Relaxed structures from a DFT study of the reaction Si2H6(g) → SiH3* + SiH3* (dissociative adsorption) at the two atoms of one dimer (bare Ge and bare Ge) on otherwise H-covered Si0.75Ge0.25(001)-2×1, strained to the lattice of Si (−1.0%)

They can include metastable forms and reference structures, such as a clean host or a free molecule. Learned potentials proposed many of the starting structures, and made any amorphous part.

A slab (Ge29H52Si85), relaxed in r2SCAN+rVV10 with the first 64 atoms held:
166
Lattice="15.3748 0 0 0 15.3748 0 0 0 27.5" pbc="T T F"
H 1.922 0.796 6.033
H 5.766 0.796 6.033
H 9.609 0.796 6.033
H 13.453 0.758 6
H 1.922 3.047 6.033
H 5.766 3.047 6.033
H 9.609 3.047 6.033
H 13.453 3.085 6
H 1.922 4.64 6.033
H 5.766 4.64 6.033
H 9.609 4.602 6
H 13.453 4.602 6
H 1.922 6.891 6.033
H 5.766 6.891 6.033
H 9.609 6.929 6
H 13.453 6.929 6
H 1.922 8.446 6
H 5.766 8.483 6.033
H 9.609 8.483 6.033
H 13.453 8.483 6.033
H 5.766 10.735 6.033
H 9.609 10.735 6.033
H 13.453 10.735 6.033
H 1.922 10.773 6
H 1.922 12.327 6.033
H 5.766 12.327 6.033
H 9.609 12.327 6.033
H 13.453 12.327 6.033
H 1.922 14.579 6.033
H 5.766 14.579 6.033
H 9.609 14.579 6.033
H 13.453 14.579 6.033
Si 1.922 1.922 7.009
Si 5.766 1.922 7.009
Si 9.609 1.922 7.009
Ge 13.453 1.922 7.009
Si 1.922 5.766 7.009
Si 5.766 5.766 7.009
Ge 9.609 5.766 7.009
Ge 13.453 5.766 7.009
Ge 1.922 9.609 7.009
Si 5.766 9.609 7.009
Si 9.609 9.609 7.009
Si 13.453 9.609 7.009
Si 1.922 13.453 7.009
Si 5.766 13.453 7.009
Si 9.609 13.453 7.009
Si 13.453 13.453 7.009
Si 0 1.922 8.391
Ge 3.844 1.922 8.391
Si 7.687 1.922 8.391
Si 11.531 1.922 8.391
Ge 0 5.766 8.391
Si 3.844 5.766 8.391
Si 7.687 5.766 8.391
Si 11.531 5.766 8.391
Si 0 9.609 8.391
Si 3.844 9.609 8.391
Si 7.687 9.609 8.391
Si 11.531 9.609 8.391
Ge 0 13.453 8.391
Ge 3.844 13.453 8.391
Si 7.687 13.453 8.391
Si 11.531 13.453 8.391
Si 7.638 3.848 9.742
Si 11.577 3.845 9.742
Si 7.678 11.532 9.737
Si 11.544 11.531 9.742
Si 7.657 -0.001 9.757
Ge 11.563 -0.001 9.793
Si 15.345 0.025 9.779
Si 15.346 3.818 9.777
Si 3.862 3.868 9.769
Si 0.006 7.712 9.765
Si 3.866 7.689 9.752
Ge 7.65 7.684 9.795
Ge 11.541 7.688 9.781
Si 3.858 11.507 9.763
Si 15.372 11.506 9.763
Ge 3.872 15.37 9.839
Si 9.607 11.536 11.042
Si 1.883 0.003 11.104
Si 9.576 0 11.081
Si 1.917 3.842 11.061
Ge 9.609 3.855 11.072
Si 1.933 7.688 11.063
Si 9.606 7.695 11.129
Si 1.927 11.52 11.065
Si 13.483 0.009 11.244
Si 5.759 3.85 11.179
Si 13.448 3.807 11.2
Si 5.722 7.688 11.214
Ge 13.492 7.71 11.245
Ge 5.775 11.546 11.212
Ge 13.458 11.537 11.215
Si 5.807 15.35 11.239
Si 1.913 1.933 12.396
Si 9.602 1.905 12.411
Si 1.908 5.761 12.386
Si 1.925 9.603 12.395
Si 9.582 9.636 12.4
Si 1.921 13.441 12.394
Si 9.589 13.447 12.375
Si 9.599 5.79 12.458
Ge 5.742 1.929 12.625
Si 13.42 1.921 12.633
Ge 5.754 5.759 12.639
Si 13.491 13.475 12.637
Ge 13.47 5.724 12.674
Ge 5.791 9.586 12.683
Si 13.469 9.626 12.681
Si 5.784 13.468 12.661
Ge 0.076 1.932 13.924
Si 3.703 1.944 13.893
Si 11.412 1.917 13.893
Si 11.429 5.719 13.948
Si 0.143 5.753 13.932
Si 3.704 5.758 13.888
Si 0.12 9.611 13.906
Si 3.72 9.581 13.904
Si 11.427 9.67 13.867
Si 0.117 13.437 13.9
Si 7.808 13.434 13.897
Si 3.744 13.454 13.872
Ge 11.441 13.462 13.894
Ge 7.789 1.902 13.955
Ge 7.791 5.881 14.008
Si 7.835 9.55 13.964
Ge 10.523 7.72 14.912
Si 10.812 0.019 15.145
Si 3.146 3.852 15.131
Si 0.736 7.691 15.12
Si 3.134 7.67 15.123
Si 0.697 11.526 15.136
Si 8.382 11.517 15.117
Si 10.784 11.528 15.138
Si 0.693 15.343 15.142
Ge 3.132 0 15.151
Si 10.833 3.81 15.162
Si 0.753 3.856 15.172
Ge 8.399 3.865 15.235
Ge 3.14 11.527 15.155
Si 8.413 15.319 15.157
Ge 8.11 7.766 15.623
H 11.375 0.015 16.528
H 11.435 3.786 16.528
H 3.718 3.851 16.51
H 0.218 7.699 16.522
H 3.671 7.66 16.516
H 0.142 11.523 16.523
H 11.351 11.504 16.521
H 7.859 11.551 16.517
H 0.147 15.332 16.531
H 0.235 3.844 16.571
H 13.696 5.481 16.598
H 13.332 9.123 16.608
H 3.703 11.547 16.583
H 7.878 15.294 16.55
H 3.704 15.369 16.576
H 7.89 3.822 16.685
H 11.249 7.903 16.724
Si 12.539 8.231 17.486
Si 13.488 6.142 17.908
H 14.774 6.266 18.635
H 12.525 5.354 18.717
H 12.07 8.968 18.684

A slab (Ge29H52Si85), relaxed in r2SCAN+rVV10 with the first 64 atoms held:
166
Lattice="15.3748 0 0 0 15.3748 0 0 0 27.5" pbc="T T F"
H 1.922 0.796 6.033
H 5.766 0.796 6.033
H 9.609 0.796 6.033
H 13.453 0.758 6
H 1.922 3.047 6.033
H 5.766 3.047 6.033
H 9.609 3.047 6.033
H 13.453 3.085 6
H 1.922 4.64 6.033
H 5.766 4.64 6.033
H 9.609 4.602 6
H 13.453 4.602 6
H 1.922 6.891 6.033
H 5.766 6.891 6.033
H 9.609 6.929 6
H 13.453 6.929 6
H 1.922 8.446 6
H 5.766 8.483 6.033
H 9.609 8.483 6.033
H 13.453 8.483 6.033
H 5.766 10.735 6.033
H 9.609 10.735 6.033
H 13.453 10.735 6.033
H 1.922 10.773 6
H 1.922 12.327 6.033
H 5.766 12.327 6.033
H 9.609 12.327 6.033
H 13.453 12.327 6.033
H 1.922 14.579 6.033
H 5.766 14.579 6.033
H 9.609 14.579 6.033
H 13.453 14.579 6.033
Si 1.922 1.922 7.009
Si 5.766 1.922 7.009
Si 9.609 1.922 7.009
Ge 13.453 1.922 7.009
Si 1.922 5.766 7.009
Si 5.766 5.766 7.009
Ge 9.609 5.766 7.009
Ge 13.453 5.766 7.009
Ge 1.922 9.609 7.009
Si 5.766 9.609 7.009
Si 9.609 9.609 7.009
Si 13.453 9.609 7.009
Si 1.922 13.453 7.009
Si 5.766 13.453 7.009
Si 9.609 13.453 7.009
Si 13.453 13.453 7.009
Si 0 1.922 8.391
Ge 3.844 1.922 8.391
Si 7.687 1.922 8.391
Si 11.531 1.922 8.391
Ge 0 5.766 8.391
Si 3.844 5.766 8.391
Si 7.687 5.766 8.391
Si 11.531 5.766 8.391
Si 0 9.609 8.391
Si 3.844 9.609 8.391
Si 7.687 9.609 8.391
Si 11.531 9.609 8.391
Ge 0 13.453 8.391
Ge 3.844 13.453 8.391
Si 7.687 13.453 8.391
Si 11.531 13.453 8.391
Si 7.638 3.848 9.742
Si 11.577 3.845 9.742
Si 7.678 11.532 9.737
Si 11.544 11.531 9.742
Si 7.657 0 9.757
Ge 11.563 -0.001 9.793
Si 15.345 0.025 9.779
Si 15.347 3.818 9.777
Si 3.862 3.868 9.77
Si 0.006 7.712 9.765
Si 3.866 7.689 9.752
Ge 7.649 7.685 9.795
Ge 11.541 7.688 9.781
Si 3.858 11.507 9.763
Si 15.372 11.506 9.763
Ge 3.872 15.37 9.839
Si 9.608 11.537 11.043
Si 1.883 0.003 11.105
Si 9.576 0 11.08
Si 1.917 3.842 11.061
Ge 9.609 3.855 11.072
Si 1.933 7.688 11.063
Si 9.606 7.695 11.129
Si 1.928 11.52 11.065
Si 13.483 0.009 11.244
Si 5.758 3.85 11.179
Si 13.448 3.806 11.199
Si 5.722 7.688 11.215
Ge 13.492 7.71 11.244
Ge 5.775 11.546 11.212
Ge 13.458 11.537 11.214
Si 5.807 15.35 11.239
Si 1.912 1.933 12.397
Si 9.602 1.905 12.411
Si 1.909 5.761 12.386
Si 1.925 9.604 12.395
Si 9.582 9.636 12.401
Si 1.92 13.441 12.395
Si 9.589 13.447 12.375
Si 9.596 5.79 12.457
Ge 5.742 1.929 12.626
Si 13.419 1.921 12.633
Ge 5.753 5.758 12.64
Si 13.491 13.475 12.637
Ge 13.47 5.724 12.672
Ge 5.79 9.586 12.683
Si 13.469 9.626 12.681
Si 5.784 13.468 12.661
Ge 0.075 1.931 13.924
Si 3.703 1.945 13.895
Si 11.411 1.916 13.893
Si 11.429 5.719 13.945
Si 0.142 5.753 13.93
Si 3.704 5.758 13.888
Si 0.12 9.611 13.906
Si 3.719 9.581 13.905
Si 11.427 9.671 13.867
Si 0.117 13.436 13.9
Si 7.807 13.434 13.897
Si 3.744 13.454 13.872
Ge 11.441 13.462 13.894
Ge 7.789 1.902 13.955
Ge 7.79 5.881 14.009
Si 7.835 9.55 13.964
Ge 10.524 7.72 14.911
Si 10.812 0.019 15.145
Si 3.144 3.852 15.132
Si 0.735 7.69 15.118
Si 3.133 7.669 15.123
Si 0.696 11.526 15.137
Si 8.381 11.517 15.117
Si 10.784 11.528 15.138
Si 0.692 15.343 15.142
Ge 3.132 -0.001 15.151
Si 10.834 3.811 15.162
Si 0.751 3.857 15.171
Ge 8.4 3.865 15.235
Ge 3.14 11.527 15.155
Si 8.413 15.319 15.157
Ge 8.11 7.767 15.624
H 11.375 0.015 16.527
H 11.438 3.788 16.527
H 3.711 3.854 16.513
H 0.217 7.698 16.52
H 3.67 7.661 16.516
H 0.14 11.521 16.523
H 11.35 11.504 16.521
H 7.859 11.551 16.516
H 0.146 15.331 16.531
H 0.234 3.847 16.57
H 13.685 5.447 16.644
H 13.34 9.106 16.59
H 3.703 11.547 16.584
H 7.878 15.293 16.55
H 3.703 15.368 16.576
H 7.892 3.822 16.685
H 11.27 7.87 16.713
Si 12.552 8.22 17.479
Si 13.512 6.146 17.94
H 14.818 6.285 18.627
H 12.064 8.973 18.66
H 12.57 5.382 18.797

A slab (Ge29H52Si85), relaxed in r2SCAN+rVV10 with the first 64 atoms held:
166
Lattice="15.3748 0 0 0 15.3748 0 0 0 27.5" pbc="T T F"
H 1.922 0.796 6.033
H 5.766 0.796 6.033
H 9.609 0.796 6.033
H 13.453 0.758 6
H 1.922 3.047 6.033
H 5.766 3.047 6.033
H 9.609 3.047 6.033
H 13.453 3.085 6
H 1.922 4.64 6.033
H 5.766 4.64 6.033
H 9.609 4.602 6
H 13.453 4.602 6
H 1.922 6.891 6.033
H 5.766 6.891 6.033
H 9.609 6.929 6
H 13.453 6.929 6
H 1.922 8.446 6
H 5.766 8.483 6.033
H 9.609 8.483 6.033
H 13.453 8.483 6.033
H 5.766 10.735 6.033
H 9.609 10.735 6.033
H 13.453 10.735 6.033
H 1.922 10.773 6
H 1.922 12.327 6.033
H 5.766 12.327 6.033
H 9.609 12.327 6.033
H 13.453 12.327 6.033
H 1.922 14.579 6.033
H 5.766 14.579 6.033
H 9.609 14.579 6.033
H 13.453 14.579 6.033
Si 1.922 1.922 7.009
Si 5.766 1.922 7.009
Si 9.609 1.922 7.009
Ge 13.453 1.922 7.009
Si 1.922 5.766 7.009
Si 5.766 5.766 7.009
Ge 9.609 5.766 7.009
Ge 13.453 5.766 7.009
Ge 1.922 9.609 7.009
Si 5.766 9.609 7.009
Si 9.609 9.609 7.009
Si 13.453 9.609 7.009
Si 1.922 13.453 7.009
Si 5.766 13.453 7.009
Si 9.609 13.453 7.009
Si 13.453 13.453 7.009
Si 0 1.922 8.391
Ge 3.844 1.922 8.391
Si 7.687 1.922 8.391
Si 11.531 1.922 8.391
Ge 0 5.766 8.391
Si 3.844 5.766 8.391
Si 7.687 5.766 8.391
Si 11.531 5.766 8.391
Si 0 9.609 8.391
Si 3.844 9.609 8.391
Si 7.687 9.609 8.391
Si 11.531 9.609 8.391
Ge 0 13.453 8.391
Ge 3.844 13.453 8.391
Si 7.687 13.453 8.391
Si 11.531 13.453 8.391
Si 7.633 3.848 9.742
Si 11.579 3.842 9.736
Si 7.68 11.529 9.742
Si 11.547 11.531 9.739
Si 7.655 0 9.758
Ge 11.563 -0.001 9.792
Si 15.346 0.025 9.779
Si 15.35 3.817 9.773
Si 3.861 3.868 9.77
Si 0.006 7.714 9.765
Si 3.867 7.69 9.754
Ge 7.646 7.686 9.798
Ge 11.538 7.689 9.782
Si 0.001 11.506 9.763
Si 3.86 11.506 9.765
Ge 3.87 15.372 9.84
Si 9.615 11.533 11.043
Si 1.882 0.006 11.107
Si 9.576 0 11.077
Si 1.917 3.843 11.062
Ge 9.61 3.845 11.058
Si 1.934 7.692 11.064
Si 9.602 7.698 11.134
Si 1.931 11.521 11.067
Si 13.483 0.008 11.242
Si 13.45 3.8 11.189
Si 5.754 3.851 11.185
Si 5.72 7.689 11.223
Ge 13.49 7.715 11.241
Ge 5.776 11.542 11.221
Ge 13.46 11.541 11.209
Si 5.803 15.353 11.241
Si 1.908 1.937 12.401
Si 9.601 1.903 12.409
Si 1.905 5.764 12.384
Si 9.592 5.778 12.442
Si 1.928 9.606 12.399
Si 9.589 9.636 12.417
Si 1.921 13.443 12.395
Si 9.593 13.447 12.368
Ge 5.734 1.931 12.634
Si 13.419 1.919 12.629
Si 13.492 13.476 12.635
Ge 13.473 5.719 12.65
Ge 5.735 5.76 12.652
Ge 5.784 9.581 12.703
Si 13.473 9.635 12.676
Si 5.779 13.47 12.661
Ge 0.07 1.937 13.927
Si 11.412 1.913 13.889
Si 3.693 1.952 13.904
Si 11.438 5.697 13.921
Si 0.134 5.76 13.916
Si 3.684 5.763 13.905
Si 0.119 9.617 13.901
Si 3.71 9.579 13.926
Si 11.45 9.679 13.894
Si 0.117 13.439 13.899
Si 7.808 13.436 13.884
Si 3.741 13.456 13.876
Ge 11.442 13.46 13.89
Ge 7.788 1.897 13.954
Ge 7.792 5.844 14
Si 7.839 9.567 13.98
Ge 10.517 7.695 14.813
Si 10.814 0.016 15.141
Si 3.12 3.856 15.145
Si 0.689 7.693 15.125
Si 3.09 7.672 15.14
Si 0.692 11.53 15.137
Si 8.381 11.537 15.128
Si 0.687 15.346 15.143
Ge 3.126 0.002 15.155
Ge 8.409 3.849 15.246
Si 10.842 3.805 15.161
Si 0.722 3.871 15.174
Ge 3.135 11.533 15.165
Si 10.783 11.54 15.155
Si 8.416 15.314 15.153
Ge 8.174 7.74 15.572
H 11.377 0.012 16.524
H 11.463 3.802 16.518
H 3.692 3.856 16.523
H 0.13 7.691 16.51
H 3.612 7.654 16.536
H 0.132 11.528 16.521
H 11.349 11.537 16.535
H 7.844 11.613 16.517
H 0.139 15.331 16.531
H 7.877 15.285 16.545
H 0.172 3.888 16.561
H 3.693 11.56 16.594
H 3.696 15.37 16.58
H 7.894 3.818 16.693
H 5.881 9.624 16.861
H 9.193 9.891 17.94
H 5.77 7.495 18
Si 6.121 8.929 18.155
Si 8.337 9.149 18.902
H 8.939 7.812 19.133
H 5.188 9.52 19.156
H 8.359 9.894 20.192
